Relaxed crystal structures

Gd2HfO5 (Cmcm), relaxed in r2SCAN:
{"group": "Cmcm", "cell": {"a": 4.114, "b": 11.402, "c": 10.916}, "sites": [["Gd", "8f", 0, 0.1391, 0.0676], ["Hf", "4c", 0, 0.825, 0.25], ["O", "4c", 0, 0.2706, 0.25], ["O", "8f", 0, 0.0491, 0.6195], ["O", "8f", 0, 0.288, 0.5903]]}
